Relaxed structures from a DFT study of the reaction O-H* + SnMe(NMe2)3 → O-SnMe(NMe2)2* + HNMe2 (first ligand exchange) on hydroxylated β-Ga2O3(010), with 5.8 terminal OH and 5.8 bridging OH per nm²

They can include metastable forms and reference structures, such as a clean host or a free molecule. Learned potentials proposed many of the starting structures, and made any amorphous part.

A slab (C5Ga48H46N2O88Sn), relaxed in r2SCAN+rVV10 with the first 64 atoms held:
190
Lattice="11.595 0 0 -2.9132 11.8541 0 0 0 30" pbc="T T F"
H 0.086 2.013 6
H 5.876 2.017 6.003
H 3.481 5.823 6.08
H 9.279 5.826 6.08
H 0.776 6.104 6.14
H 6.575 6.106 6.142
H 3.143 9.469 6.338
H 8.938 9.467 6.337
O 2.661 6.245 6.365
O 8.458 6.245 6.366
O -0.102 5.953 6.536
O 5.697 5.956 6.537
O 2.764 10.25 6.752
O 8.56 10.249 6.75
O -0.211 1.915 6.909
O 5.583 1.913 6.912
H -0.789 7.461 7.335
H 5.008 7.463 7.335
H 4.661 0.448 7.402
H 10.461 0.448 7.402
H -1.98 11.414 7.382
H 3.818 11.414 7.382
H 4.384 3.201 7.571
H 10.173 3.206 7.567
Ga 0.117 4.928 8.009
Ga 5.914 4.929 8.009
Ga 2.827 6.977 7.999
Ga 8.624 6.977 8
O 1.466 0.061 8.066
O 7.263 0.061 8.067
O -1.32 7.886 8.054
O 4.477 7.888 8.054
O 1.3 11.826 8.139
O 7.098 11.827 8.137
O 1.547 3.789 8.156
O 7.344 3.789 8.156
O 4.306 3.982 8.152
O 10.102 3.982 8.155
O 1.374 8.075 8.207
O 7.172 8.075 8.207
Ga 1.709 9.922 8.244
Ga 7.506 9.922 8.243
Ga 1.116 1.959 8.26
Ga 6.912 1.959 8.261
Ga 2.921 4.041 9.534
Ga 8.717 4.042 9.535
Ga 4.236 1.048 9.645
Ga 10.034 1.049 9.644
O 2.686 2.036 9.598
O 8.483 2.036 9.598
O 0.06 5.902 9.586
O 5.857 5.903 9.587
O 2.857 5.961 9.554
O 8.654 5.961 9.555
Ga -0.029 7.827 9.558
Ga 5.768 7.827 9.558
O 0.17 9.835 9.603
O 5.967 9.835 9.604
Ga -1.381 10.825 9.586
Ga 4.416 10.825 9.586
O 2.834 9.941 9.747
O 8.632 9.941 9.747
O 0.026 1.931 9.768
O 5.823 1.93 9.769
O 4.15 3.98 11.048
O 9.944 3.979 11.046
O -1.293 7.883 11.041
O 4.503 7.881 11.04
O 7.335 3.845 11.13
O 1.542 3.85 11.134
Ga -0.039 4.838 11.071
Ga 5.763 4.839 11.068
Ga 2.896 7.001 11.074
Ga 8.695 7.005 11.074
O 1.331 8.016 11.14
O 7.125 8.015 11.141
O 4.271 0.047 11.189
O 10.076 0.042 11.181
Ga 1.333 1.872 11.216
Ga 7.127 1.865 11.22
Ga 1.555 9.991 11.212
Ga 7.346 9.988 11.214
O -1.403 11.815 11.153
O 4.399 11.809 11.164
Ga 2.985 4.046 12.562
Ga 8.774 4.044 12.564
O 0.051 5.905 12.57
O 5.845 5.905 12.568
O 2.815 5.963 12.597
O 8.613 5.964 12.591
Ga -0.128 7.817 12.568
Ga 5.666 7.818 12.566
Ga 4.35 1.059 12.735
Ga 10.155 1.069 12.713
O 0.173 1.93 12.735
O 5.972 1.905 12.745
O 2.777 2.061 12.661
O 8.574 2.053 12.652
O 0.091 9.799 12.652
O 5.888 9.797 12.658
O 2.712 9.949 12.746
O 8.507 9.928 12.749
Ga -1.48 10.808 12.701
Ga 4.324 10.823 12.733
O 4.288 4.009 14.002
O 10.098 4.001 13.975
O -1.418 7.849 14.025
O 4.391 7.837 14.027
O 7.439 3.914 14.143
Ga 0.08 4.9 14.095
Ga 5.883 4.885 14.082
Ga 8.601 6.941 14.147
Ga 2.799 6.963 14.143
O 10.073 0.021 14.22
O 1.635 3.911 14.177
O 1.239 7.943 14.16
O 7.056 7.946 14.181
Ga 1.442 9.949 14.224
Ga 7.244 9.952 14.236
O -1.438 11.831 14.241
O 4.262 0.024 14.259
Ga 1.404 1.903 14.252
Ga 7.213 1.913 14.257
O 4.374 11.83 14.301
Ga 3.204 3.995 15.517
Ga 9.072 3.992 15.536
Ga -0.31 7.843 15.54
Ga 5.508 7.834 15.537
O 5.819 1.987 15.631
O 2.783 2.158 15.639
O 8.575 2.18 15.628
O 5.913 5.939 15.607
O 0.105 5.957 15.619
O 0.043 9.691 15.608
O 5.85 9.681 15.598
O 0.048 1.945 15.674
O 2.858 5.892 15.681
O 8.671 5.869 15.683
O 2.771 9.84 15.689
Ga 4.225 1.03 15.812
Ga 10.018 1.017 15.77
O 8.534 9.953 15.785
Ga -1.388 10.825 15.791
Ga 4.424 10.789 15.836
H -0.158 2.813 16.124
H 5.745 2.767 16.213
H 5.461 5.455 16.339
H -0.313 5.432 16.352
H 3.387 6.389 16.369
H 9.195 6.378 16.373
H 2.23 10.152 16.441
H 7.981 10.309 16.513
O 10.43 4 16.809
O 4.529 4.041 16.864
O -1.379 7.525 17.023
O 4.475 7.505 17.041
H 1.387 0.764 17.249
O 4.462 0.046 17.314
O 9.776 0.069 17.253
O -1.178 11.722 17.342
H -1.801 8.295 17.414
H 4.144 8.282 17.5
O 4.205 11.429 17.526
H 10.266 3.409 17.652
H 3.26 11.65 17.671
H 0.657 11.715 17.667
H 4.254 3.982 17.782
H 7.062 3.139 18.165
Sn 8.616 0.959 18.638
H 5.997 1.766 18.555
H 0.021 1.064 18.679
C 6.92 2.278 18.82
N 10.093 2.486 18.946
H 0.597 2.685 19.141
C -0.195 1.936 19.296
H 6.424 9.645 19.442
H 8.794 4.005 19.626
H 7.756 10.802 19.622
H 6.865 2.631 19.85
C 9.726 3.519 19.914
H 10.501 4.296 19.942
C 6.823 10.46 20.073
H 4.155 10.31 20.246
N 5.893 11.563 20.234
H -0.147 1.621 20.348
C 4.647 11.112 20.825
H 6.852 0.085 20.917
H 9.615 3.123 20.934
H 7.059 10.027 21.054
H 4.828 10.721 21.834

A slab (C5Ga48H46N2O88Sn), relaxed in r2SCAN+rVV10 with the first 64 atoms held:
190
Lattice="11.595 0 0 -2.9132 11.8541 0 0 0 30" pbc="T T F"
H 0.086 2.013 6
H 5.876 2.017 6.003
H 3.481 5.823 6.08
H 9.279 5.826 6.08
H 0.776 6.104 6.14
H 6.575 6.106 6.142
H 3.143 9.469 6.338
H 8.938 9.467 6.337
O 2.661 6.245 6.365
O 8.458 6.245 6.366
O -0.102 5.953 6.536
O 5.697 5.956 6.537
O 2.764 10.25 6.752
O 8.56 10.249 6.75
O -0.211 1.915 6.909
O 5.583 1.913 6.912
H -0.789 7.461 7.335
H 5.008 7.463 7.335
H 4.661 0.448 7.402
H 10.461 0.448 7.402
H -1.98 11.414 7.382
H 3.818 11.414 7.382
H 4.384 3.201 7.571
H 10.173 3.206 7.567
Ga 0.117 4.928 8.009
Ga 5.914 4.929 8.009
Ga 2.827 6.977 7.999
Ga 8.624 6.977 8
O 1.466 0.061 8.066
O 7.263 0.061 8.067
O -1.32 7.886 8.054
O 4.477 7.888 8.054
O 1.3 11.826 8.139
O 7.098 11.827 8.137
O 1.547 3.789 8.156
O 7.344 3.789 8.156
O 4.306 3.982 8.152
O 10.102 3.982 8.155
O 1.374 8.075 8.207
O 7.172 8.075 8.207
Ga 1.709 9.922 8.244
Ga 7.506 9.922 8.243
Ga 1.116 1.959 8.26
Ga 6.912 1.959 8.261
Ga 2.921 4.041 9.534
Ga 8.717 4.042 9.535
Ga 4.236 1.048 9.645
Ga 10.034 1.049 9.644
O 2.686 2.036 9.598
O 8.483 2.036 9.598
O 0.06 5.902 9.586
O 5.857 5.903 9.587
O 2.857 5.961 9.554
O 8.654 5.961 9.555
Ga -0.029 7.827 9.558
Ga 5.768 7.827 9.558
O 0.17 9.835 9.603
O 5.967 9.835 9.604
Ga -1.381 10.825 9.586
Ga 4.416 10.825 9.586
O 2.834 9.941 9.747
O 8.632 9.941 9.747
O 0.026 1.931 9.768
O 5.823 1.93 9.769
O 4.15 3.98 11.048
O 9.944 3.98 11.046
O -1.292 7.882 11.041
O 4.503 7.881 11.04
O 7.336 3.845 11.13
O 1.542 3.851 11.133
Ga -0.039 4.838 11.072
Ga 5.763 4.839 11.069
Ga 2.897 7.001 11.074
Ga 8.695 7.004 11.074
O 1.332 8.016 11.141
O 7.126 8.014 11.141
O 4.271 0.047 11.189
O 10.076 0.042 11.18
Ga 1.333 1.872 11.217
Ga 7.127 1.866 11.22
Ga 1.554 9.992 11.212
Ga 7.347 9.988 11.214
O -1.403 11.815 11.153
O 4.399 11.809 11.164
Ga 2.985 4.046 12.562
Ga 8.775 4.044 12.563
O 0.051 5.904 12.572
O 5.845 5.906 12.568
O 2.814 5.963 12.597
O 8.613 5.964 12.591
Ga -0.128 7.817 12.568
Ga 5.667 7.819 12.566
Ga 4.35 1.059 12.735
Ga 10.155 1.07 12.711
O 0.172 1.932 12.734
O 5.971 1.906 12.745
O 2.777 2.062 12.66
O 8.573 2.054 12.651
O 0.092 9.799 12.651
O 5.888 9.796 12.659
O 2.712 9.948 12.746
O 8.508 9.927 12.749
Ga -1.48 10.807 12.701
Ga 4.325 10.822 12.731
O 4.288 4.01 14.003
O 10.096 4.001 13.978
O -1.418 7.849 14.024
O 4.39 7.837 14.026
O 7.439 3.915 14.145
Ga 0.079 4.899 14.097
Ga 5.882 4.887 14.083
Ga 8.602 6.942 14.147
Ga 2.799 6.961 14.143
O 10.072 0.02 14.217
O 1.635 3.91 14.178
O 1.24 7.944 14.162
O 7.056 7.945 14.182
Ga 1.443 9.95 14.226
Ga 7.245 9.951 14.238
O -1.438 11.832 14.24
O 4.262 0.025 14.26
Ga 1.405 1.903 14.251
Ga 7.212 1.912 14.255
O 4.375 11.83 14.297
Ga 3.205 3.994 15.518
Ga 9.062 3.991 15.534
Ga -0.311 7.846 15.54
Ga 5.506 7.833 15.537
O 5.819 1.986 15.63
O 2.784 2.159 15.638
O 8.573 2.178 15.624
O 5.912 5.939 15.61
O 0.102 5.957 15.621
O 0.042 9.693 15.605
O 5.848 9.679 15.598
O 0.047 1.943 15.673
O 2.857 5.891 15.682
O 8.67 5.869 15.683
O 2.77 9.849 15.697
Ga 4.225 1.029 15.815
Ga 10.015 1.016 15.766
O 8.532 9.959 15.788
Ga -1.388 10.829 15.792
Ga 4.425 10.791 15.832
H -0.155 2.808 16.126
H 5.751 2.764 16.217
H 5.458 5.453 16.339
H -0.315 5.44 16.357
H 3.388 6.389 16.368
H 9.192 6.378 16.373
H 2.229 10.18 16.441
H 7.979 10.323 16.512
O 10.414 3.995 16.816
O 4.53 4.042 16.865
O -1.385 7.532 17.019
O 4.467 7.505 17.039
O 9.777 0.056 17.241
O 4.474 0.036 17.31
H 1.373 0.753 17.27
O -1.165 11.722 17.34
H -1.812 8.305 17.398
H 4.113 8.281 17.481
O 4.228 11.436 17.523
H 10.246 3.404 17.642
H 3.286 11.648 17.693
H 0.672 11.709 17.671
H 4.253 3.989 17.784
H 7.116 3.149 18.185
H 6.029 1.78 18.539
Sn 8.622 0.924 18.644
H -0.003 0.977 18.734
C 6.955 2.277 18.821
H 0.625 2.634 18.909
H 6.008 9.793 18.855
N 10.109 2.447 18.98
C -0.15 1.927 19.249
H 8.824 3.962 19.692
H -1.055 4.334 19.814
C 6.352 10.119 19.839
H 7.456 10.095 19.833
H 6.888 2.609 19.857
C 9.8 3.528 19.911
N 5.808 11.423 20.158
H 0.022 1.756 20.321
H 6.013 9.38 20.578
H 9.808 3.203 20.962
C 9.166 0.048 21.449
H 10.263 0.132 21.539
H 8.738 1.031 21.665
H 5.918 11.22 22.242

A slab (C5Ga48H46N2O88Sn), relaxed in r2SCAN+rVV10 with the first 64 atoms held:
190
Lattice="11.595 0 0 -2.9132 11.8541 0 0 0 30" pbc="T T F"
H 0.086 2.013 6
H 5.876 2.017 6.003
H 3.481 5.823 6.08
H 9.279 5.826 6.08
H 0.776 6.104 6.14
H 6.575 6.106 6.142
H 3.143 9.469 6.338
H 8.938 9.467 6.337
O 2.661 6.245 6.365
O 8.458 6.245 6.366
O -0.102 5.953 6.536
O 5.697 5.956 6.537
O 2.764 10.25 6.752
O 8.56 10.249 6.75
O -0.211 1.915 6.909
O 5.583 1.913 6.912
H -0.789 7.461 7.335
H 5.008 7.463 7.335
H 4.661 0.448 7.402
H 10.461 0.448 7.402
H -1.98 11.414 7.382
H 3.818 11.414 7.382
H 4.384 3.201 7.571
H 10.173 3.206 7.567
Ga 0.117 4.928 8.009
Ga 5.914 4.929 8.009
Ga 2.827 6.977 7.999
Ga 8.624 6.977 8
O 1.466 0.061 8.066
O 7.263 0.061 8.067
O -1.32 7.886 8.054
O 4.477 7.888 8.054
O 1.3 11.826 8.139
O 7.098 11.827 8.137
O 1.547 3.789 8.156
O 7.344 3.789 8.156
O 4.306 3.982 8.152
O 10.102 3.982 8.155
O 1.374 8.075 8.207
O 7.172 8.075 8.207
Ga 1.709 9.922 8.244
Ga 7.506 9.922 8.243
Ga 1.116 1.959 8.26
Ga 6.912 1.959 8.261
Ga 2.921 4.041 9.534
Ga 8.717 4.042 9.535
Ga 4.236 1.048 9.645
Ga 10.034 1.049 9.644
O 2.686 2.036 9.598
O 8.483 2.036 9.598
O 0.06 5.902 9.586
O 5.857 5.903 9.587
O 2.857 5.961 9.554
O 8.654 5.961 9.555
Ga -0.029 7.827 9.558
Ga 5.768 7.827 9.558
O 0.17 9.835 9.603
O 5.967 9.835 9.604
Ga -1.381 10.825 9.586
Ga 4.416 10.825 9.586
O 2.834 9.941 9.747
O 8.632 9.941 9.747
O 0.026 1.931 9.768
O 5.823 1.93 9.769
O 4.149 3.975 11.043
O -1.299 7.875 11.042
O 4.508 7.881 11.042
O 1.535 3.849 11.128
O 7.344 3.85 11.147
O 9.936 3.984 11.073
Ga -0.046 4.84 11.067
Ga 5.766 4.829 11.063
Ga 2.899 7.008 11.066
Ga 8.695 6.976 11.105
O 1.33 8.015 11.132
O 7.129 7.999 11.141
O -1.409 11.818 11.149
O 10.078 0.041 11.184
O 4.273 0.051 11.187
Ga 1.327 1.87 11.213
Ga 7.132 1.878 11.222
Ga 1.552 9.995 11.208
Ga 7.349 9.981 11.206
O 4.408 11.82 11.153
Ga 2.971 4.048 12.545
O 2.769 2.054 12.64
Ga 8.794 4.047 12.63
O 0.029 5.898 12.567
O 5.838 5.884 12.571
O 2.808 5.965 12.583
O 8.62 5.966 12.649
Ga -0.129 7.819 12.556
Ga 5.687 7.8 12.563
O 0.1 9.807 12.634
O 5.903 9.79 12.65
Ga 10.145 1.05 12.728
Ga 4.361 1.077 12.723
O 0.157 1.931 12.745
O 5.982 1.92 12.75
O 8.578 2.054 12.663
O 8.512 9.918 12.729
O 2.724 9.964 12.731
Ga -1.477 10.794 12.685
Ga 4.342 10.817 12.707
O 4.258 3.989 13.995
O -1.405 7.887 14.042
O 4.401 7.857 14.013
O 1.604 3.896 14.149
O 10.026 4.001 14.113
Ga 0.021 4.863 14.081
Ga 5.861 4.851 14.075
Ga 2.808 6.981 14.112
O 1.285 8.013 14.108
O 10.1 0.007 14.244
Ga 1.411 1.876 14.217
O 7.411 3.881 14.206
Ga 8.638 6.921 14.244
O 7.062 7.916 14.186
Ga 7.256 9.928 14.216
Ga 1.473 9.994 14.212
O -1.416 11.802 14.23
O 4.291 0.054 14.253
Ga 7.257 1.892 14.258
O 4.39 11.825 14.265
Ga 3.112 4 15.469
O 0.246 6.041 15.482
Ga 5.529 7.833 15.517
Ga -0.205 7.87 15.466
O 2.765 2.135 15.591
O 8.666 2.126 15.619
O 2.868 5.925 15.64
O 5.871 5.906 15.605
O 0.084 9.721 15.608
O 5.865 9.688 15.591
O 5.856 1.969 15.659
Ga 8.884 4.016 15.723
O 8.562 9.848 15.723
O 2.762 9.904 15.735
Ga 10.08 1.003 15.806
Ga 4.227 1.06 15.807
O 0.126 1.928 15.76
O 8.753 5.936 15.782
Ga -1.401 10.775 15.77
Ga 4.424 10.798 15.807
H -0.188 5.502 16.218
H 5.849 2.736 16.25
H 5.312 5.454 16.276
H 3.405 6.408 16.329
H 0.705 1.531 16.445
H 8.017 10.244 16.441
H 2.223 10.308 16.452
O 4.315 4.032 16.888
O -1.046 4.502 16.858
O 4.484 7.515 17.026
O -1.031 7.617 17.16
O 4.413 0.041 17.292
O -1.399 11.776 17.293
O 7.339 11.814 17.287
H -0.561 3.851 17.369
H 4.12 8.309 17.427
H 7.59 8.186 17.516
O 4.553 11.52 17.455
H 6.625 0.054 17.728
H -2.256 11.684 17.737
H 6.456 11.665 17.67
H 0.627 11.76 17.693
H 3.95 4.109 17.772
N 8.176 4.121 17.786
H 6.309 5.105 17.832
Sn 9.191 6.074 17.867
H -0.685 8.101 17.918
H 6.232 3.362 18.165
H 9.782 2.783 18.269
C 6.819 4.275 18.306
H 8.174 2.091 18.358
C 7.721 7.553 18.395
C 8.754 3.001 18.548
H 0.634 5.681 18.592
H 6.756 7.152 18.696
H 8.133 8.165 19.199
H 6.845 4.469 19.389
C 0.116 5.433 19.522
H 8.732 3.203 19.625
H 0.108 4.33 19.628
N -1.197 6.03 19.551
H 0.728 5.818 20.35
C 9.727 5.789 20.812
H 8.716 6.206 20.797
H 9.646 4.719 21.072
H -1.329 6.275 21.637

A slab (C5Ga48H46N2O88Sn), relaxed in r2SCAN+rVV10 with the first 64 atoms held:
190
Lattice="11.595 0 0 -2.9132 11.8541 0 0 0 30" pbc="T T F"
H 0.086 2.013 6
H 5.876 2.017 6.003
H 3.481 5.823 6.08
H 9.279 5.826 6.08
H 0.776 6.104 6.14
H 6.575 6.106 6.142
H 3.143 9.469 6.338
H 8.938 9.467 6.337
O 2.661 6.245 6.366
O 8.458 6.245 6.366
O -0.102 5.953 6.536
O 5.697 5.956 6.538
O 8.56 10.249 6.75
O 2.764 10.25 6.752
O -0.211 1.915 6.909
O 5.583 1.913 6.912
H -0.789 7.461 7.334
H 5.008 7.463 7.335
H 4.661 0.448 7.402
H 10.461 0.448 7.402
H -1.98 11.414 7.382
H 3.818 11.414 7.382
H 4.384 3.201 7.571
H 10.173 3.206 7.567
Ga 0.117 4.928 8.009
Ga 5.914 4.929 8.009
Ga 2.827 6.977 7.999
Ga 8.624 6.977 8
O 1.466 0.061 8.066
O 7.262 0.062 8.067
O -1.32 7.886 8.054
O 4.476 7.888 8.054
O 1.3 11.826 8.138
O 7.098 11.827 8.137
O 1.547 3.789 8.156
O 7.344 3.789 8.156
O 4.306 3.982 8.152
O 10.102 3.982 8.155
O 1.374 8.075 8.206
O 7.172 8.075 8.206
Ga 1.709 9.922 8.244
Ga 7.506 9.922 8.244
Ga 1.116 1.959 8.26
Ga 6.912 1.959 8.261
Ga 2.921 4.041 9.534
Ga 8.717 4.042 9.535
Ga 4.236 1.048 9.644
Ga 10.034 1.049 9.644
O 2.686 2.036 9.598
O 8.483 2.036 9.598
O 0.06 5.902 9.586
O 5.857 5.903 9.587
O 2.857 5.961 9.554
O 8.654 5.961 9.554
Ga -0.03 7.827 9.558
Ga 5.768 7.827 9.558
O 0.17 9.834 9.603
O 5.967 9.835 9.604
Ga -1.381 10.825 9.586
Ga 4.416 10.825 9.586
O 2.834 9.941 9.747
O 8.632 9.941 9.747
O 0.026 1.931 9.768
O 5.823 1.93 9.769
O 4.155 3.979 11.046
O -1.29 7.876 11.043
O 1.539 3.849 11.122
O 7.342 3.863 11.146
O 9.937 3.988 11.073
Ga -0.041 4.839 11.07
Ga 5.764 4.853 11.091
Ga 2.911 7.006 11.067
Ga 8.693 7.002 11.073
O 4.519 7.876 11.061
O 1.333 8.007 11.14
O 7.127 8.008 11.144
O 4.395 11.827 11.146
O 4.278 0.044 11.181
O 10.064 0.042 11.181
Ga 1.324 1.871 11.214
Ga 7.128 1.889 11.212
Ga 1.548 9.987 11.203
Ga 7.346 9.981 11.21
O -1.401 11.816 11.151
Ga 2.976 4.039 12.548
O 2.769 2.056 12.642
Ga 8.782 4.069 12.621
O 0.038 5.886 12.584
O 5.84 5.891 12.613
O 2.823 5.953 12.576
O 8.618 5.984 12.608
Ga -0.119 7.805 12.562
Ga 5.679 7.807 12.622
O 0.097 9.799 12.634
O 5.892 9.797 12.646
Ga 4.355 1.081 12.704
Ga 10.135 1.064 12.716
O 0.151 1.927 12.725
O 5.962 1.949 12.732
O 8.563 2.075 12.66
O 2.715 9.94 12.733
O 8.509 9.932 12.735
Ga -1.48 10.803 12.695
Ga 4.328 10.809 12.684
O 4.285 3.96 14.003
O -1.376 7.878 14.041
O 1.589 3.861 14.134
O 9.99 4.017 14.11
Ga 0.012 4.839 14.089
Ga 2.844 6.95 14.116
Ga 8.618 7.01 14.131
O 4.428 7.843 14.078
O 4.272 0.049 14.225
O 10.055 0.016 14.223
Ga 1.396 1.89 14.236
Ga 7.228 1.926 14.211
O 7.399 3.936 14.238
Ga 5.838 4.912 14.164
O 1.295 7.968 14.161
O 7.057 7.969 14.192
Ga 7.218 9.942 14.217
Ga 1.442 9.977 14.192
O -1.417 11.835 14.236
O 4.369 11.842 14.213
Ga 3.157 3.991 15.472
Ga -0.192 7.861 15.508
O 8.576 2.122 15.631
O 2.803 2.164 15.644
O 2.755 5.802 15.582
O 0.099 5.958 15.551
O 0.072 9.734 15.56
O 5.807 9.739 15.617
O 0.062 1.913 15.657
O 5.907 1.927 15.698
Ga 8.857 4.01 15.733
O 5.76 5.937 15.696
O 8.706 5.988 15.706
Ga 5.458 7.879 15.748
O 8.544 9.944 15.691
Ga 10.026 1.02 15.771
Ga 4.248 1.053 15.773
O 2.708 9.965 15.765
Ga -1.389 10.809 15.772
Ga 4.377 10.845 15.759
H -0.124 2.776 16.11
H -0.269 5.457 16.312
H 3.189 6.443 16.274
H 9.35 6.422 16.307
H 6.472 1.509 16.382
H 8.018 10.337 16.422
H 2.152 10.436 16.435
H 3.217 8.384 16.636
O 10.507 3.976 16.761
O 3.82 7.635 16.758
O 4.294 4.103 17.054
O -1.014 7.585 17.142
H 8.295 7.832 17.085
O 10.177 0.025 17.286
O 4.404 0.062 17.293
O 4.358 11.824 17.301
O -1.229 11.477 17.444
Sn 5.902 5.481 17.647
H -1.207 8.403 17.61
H 0.588 11.735 17.623
H 0.912 0.144 17.692
H 4.079 3.438 17.717
H 10.423 3.811 17.701
N 7.689 4.281 17.699
N 6.293 7.631 17.73
H 3.502 11.71 17.742
H 6.38 11.73 17.654
H 6.426 2.579 17.896
C 7.666 8.102 17.919
H 7.655 9.194 17.999
H 8.128 2.27 18.224
H 9.114 5.805 18.218
C 7.323 2.998 18.345
H 5.435 9.366 18.564
C 8.573 4.977 18.669
H 8.109 7.724 18.848
C 5.508 8.296 18.791
H 4.504 7.899 18.864
H 9.297 4.271 19.088
H 7.134 3.136 19.416
H 8.007 5.352 19.534
C 5.076 5.238 19.629
H 4.068 5.65 19.613
H 6.02 8.195 19.756
H 5.03 4.178 19.876
H 5.671 5.765 20.372

A slab (C5Ga48H46N2O88Sn), relaxed in r2SCAN+rVV10 with the first 64 atoms held:
190
Lattice="11.595 0 0 -2.9132 11.8541 0 0 0 30" pbc="T T F"
H 0.086 2.013 6
H 5.876 2.017 6.003
H 3.481 5.823 6.08
H 9.279 5.826 6.08
H 0.776 6.104 6.14
H 6.575 6.106 6.142
H 3.143 9.469 6.338
H 8.938 9.467 6.337
O 2.661 6.245 6.366
O 8.458 6.245 6.366
O -0.102 5.953 6.536
O 5.697 5.956 6.538
O 8.56 10.249 6.75
O 2.764 10.25 6.752
O -0.211 1.915 6.909
O 5.583 1.913 6.912
H -0.789 7.461 7.334
H 5.008 7.463 7.335
H 4.661 0.448 7.402
H 10.461 0.448 7.402
H -1.98 11.414 7.382
H 3.818 11.414 7.382
H 4.384 3.201 7.571
H 10.173 3.206 7.567
Ga 0.117 4.928 8.009
Ga 5.914 4.929 8.009
Ga 2.827 6.977 7.999
Ga 8.624 6.977 8
O 1.466 0.061 8.066
O 7.262 0.062 8.067
O -1.32 7.886 8.054
O 4.476 7.888 8.054
O 1.3 11.826 8.138
O 7.098 11.827 8.137
O 1.547 3.789 8.156
O 7.344 3.789 8.156
O 4.306 3.982 8.152
O 10.102 3.982 8.155
O 1.374 8.075 8.206
O 7.172 8.075 8.206
Ga 1.709 9.922 8.244
Ga 7.506 9.922 8.244
Ga 1.116 1.959 8.26
Ga 6.912 1.959 8.261
Ga 2.921 4.041 9.534
Ga 8.717 4.042 9.535
Ga 4.236 1.048 9.644
Ga 10.034 1.049 9.644
O 2.686 2.036 9.598
O 8.483 2.036 9.598
O 0.06 5.902 9.586
O 5.857 5.903 9.587
O 2.857 5.961 9.554
O 8.654 5.961 9.554
Ga -0.03 7.827 9.558
Ga 5.768 7.827 9.558
O 0.17 9.834 9.603
O 5.967 9.835 9.604
Ga -1.381 10.825 9.586
Ga 4.416 10.825 9.586
O 2.834 9.941 9.747
O 8.632 9.941 9.747
O 0.026 1.931 9.768
O 5.823 1.93 9.769
O 4.155 3.98 11.049
O 9.95 3.977 11.05
O -1.291 7.881 11.041
O 4.515 7.871 11.038
O 1.545 3.847 11.137
O 7.341 3.846 11.137
Ga -0.031 4.842 11.071
Ga 5.765 4.846 11.082
Ga 2.899 7.008 11.066
Ga 8.705 6.999 11.076
O 1.33 8.011 11.133
O 7.136 8.009 11.145
O 4.401 11.825 11.148
O 4.274 0.049 11.186
O 10.072 0.048 11.186
Ga 1.33 1.872 11.218
Ga 7.121 1.874 11.214
Ga 1.538 9.987 11.228
Ga 7.352 9.99 11.218
O -1.406 11.82 11.154
Ga 2.994 4.052 12.565
Ga 8.786 4.05 12.56
O 0.027 5.903 12.573
O 5.865 5.883 12.6
O 2.807 5.964 12.58
O 8.618 5.959 12.599
Ga -0.124 7.838 12.574
Ga 5.688 7.804 12.561
O 0.091 9.806 12.64
O 5.897 9.799 12.648
Ga 4.349 1.048 12.726
Ga 10.156 1.065 12.72
O 0.171 1.931 12.744
O 5.955 1.937 12.747
O 2.78 2.061 12.666
O 8.574 2.065 12.668
O 2.706 9.948 12.736
Ga -1.466 10.806 12.705
Ga 4.321 10.802 12.687
O 8.506 9.95 12.757
O 4.274 4.015 14.02
O 10.083 3.979 14.019
O 4.405 7.833 13.978
O -1.429 7.855 14.023
Ga 0.067 4.898 14.089
Ga 5.862 4.896 14.149
Ga 2.796 6.997 14.107
Ga 8.591 6.959 14.144
O 1.214 7.935 14.134
O 10.076 0.034 14.243
Ga 1.42 1.91 14.249
Ga 7.218 1.902 14.22
O 1.616 3.906 14.177
O 7.436 3.911 14.189
O 7.041 7.948 14.185
Ga 7.237 9.951 14.243
O 4.382 11.844 14.221
O 4.303 0.037 14.279
Ga 1.551 9.929 14.346
O -1.421 11.844 14.25
Ga 3.165 4.046 15.534
Ga 8.981 3.993 15.518
Ga -0.303 7.851 15.527
Ga 5.446 7.864 15.537
O 2.793 2.182 15.636
O 2.805 5.933 15.625
O 0.079 5.951 15.614
O 0.048 9.687 15.597
O 5.855 9.719 15.618
Ga 4.26 1.109 15.75
O 0.051 1.945 15.688
O 5.839 2.094 15.67
O 8.551 2.128 15.689
O 8.641 5.882 15.683
O 5.861 5.96 15.683
O 2.814 9.725 15.687
Ga 4.29 10.713 15.7
Ga 10.033 1.017 15.792
O 8.56 9.927 15.762
Ga -1.375 10.799 15.77
H -0.067 2.761 16.216
H -0.369 5.469 16.345
H 3.321 6.441 16.327
H 5.322 5.484 16.373
H 9.178 6.401 16.359
H 8.033 10.359 16.474
H 6.179 2.298 16.568
H 3.565 8.389 16.756
H 7.539 0.875 16.862
O 10.319 4.01 16.86
O 4.228 7.69 16.929
O 4.227 4.324 17.026
O -1.39 7.519 17.007
O 7.255 0.003 17.184
O 10.21 0.01 17.293
O 4.302 0.3 17.411
H 4.615 3.544 17.427
H -1.814 8.301 17.372
O -1.104 11.571 17.397
H 3.346 0.026 17.62
H 1.146 0.379 17.62
H 6.435 11.529 17.573
H 10.033 3.964 17.775
H 8.476 1.719 18.482
N 6.416 2.222 18.714
H 8.123 3.44 18.722
H 3.873 9.663 18.671
Sn 5.706 0.254 18.925
C 7.836 2.42 19.016
H 2.852 1.572 19.122
H 5.946 4.191 19.288
H 4.585 3.075 19.373
C 5.656 3.166 19.543
C 3.721 10.291 19.548
H 4.69 10.51 19.996
H 8.056 2.332 20.091
C 3 1.249 20.155
N 4.182 0.431 20.29
H 3.082 9.779 20.263
H 2.103 0.686 20.453
H 5.833 3.022 20.619
H 3.039 2.154 20.785
C 4.42 0.072 21.669
H 2.413 11.326 21.773
H 0.674 11.333 22.074
H 4.532 0.955 22.32
